Triclinic NaGaP2Se3S3 from first principles

This crystal was derived from NaAlP2Se6 (C2; itself a constructed crystal) by replacing 50% of the Se by S in an ordered pattern, then replacing Al by Ga.

How was it computed?
We optimised the atoms and lattice with plane-wave HSE06+D3 in VASP. For comparison we relaxed it with r2SCAN+D3(BJ) (our DFT code).

Computing times, on virtual CPUs of a shared AMD EPYC server
Method | k-points | One run
HSE06+D3 (VASP) | 2×2×2 | not given
r2SCAN+D3(BJ) (our DFT code) | 5×5×4 | 2.4 min on 1 CPU
mBJ (VASP) | 5×5×4 | not given
mTASK (VASP) | 5×5×4 | not given
M08-SO (VASP) | 3×3×2 | not given
One run is the wall time to compute the 10-atom cell from scratch, at fixed geometry with those k-points, plus any analysis of its bands, orbitals and charges, which differs between methods. Semilocal runs correct the energies, forces and stresses of HSE06+D3 (VASP) for a coarse k-mesh, and a single run's time leaves them out.

The formation energy's elemental references include orthorhombic P and the S8 molecule. HSE06+D3 (VASP): In tests on layered crystals, this functional mostly had a layer's own lattice within 1%, but put the layers 2 to 3% too far apart. The HSE06+D3 k-mesh is coarse, which can put its gap about 0.1 eV off.

Where are the atoms?
data_NaGaP2Se3S3
_symmetry_space_group_name_H-M 'P1'
_symmetry_Int_Tables_number 1
_cell_length_a 6.246
_cell_length_b 6.28
_cell_length_c 7.026
_cell_angle_alpha 81.94
_cell_angle_beta 74.88
_cell_angle_gamma 60.37
loop_
_atom_site_label
_atom_site_fract_x
_atom_site_fract_y
_atom_site_fract_z
Na1 0.9948 0.0076 0.0172
Ga1 0.6692 0.666 0.9966
P1 0.2948 0.3204 0.162
P2 0.3736 0.3341 0.8358
S1 0.3152 0.9901 0.2431
Se1 0.7169 0.9896 0.7411
Se2 0.4439 0.6475 0.7487
Se3 0.9098 0.6239 0.255
S2 0.5517 0.3759 0.241
S3 0.0667 0.3718 0.7595

What does the calculation predict?
Method | Band gap (eV) | Formation energy (eV/atom) | Volume per atom (Å³)
HSE06+D3 | 2.40 | n/a | 23.12
r2SCAN+D3(BJ) | 1.75 | −0.588 | 22.67

In HSE06+D3 the gap is indirect; the conduction edge is mainly Ga s and Se p. M08-SO typically makes a semiconductor's gap 1.7 eV too wide. The hybrid M08-SO in the program VASP disagrees on the band gap, giving 4.46 eV. rVV10 in our DFT code disagrees on the band gap, giving 1.05 eV.

What is known of its stability?
At 0 K, HSE06+D3 finds no imaginary vibration at the zone centre.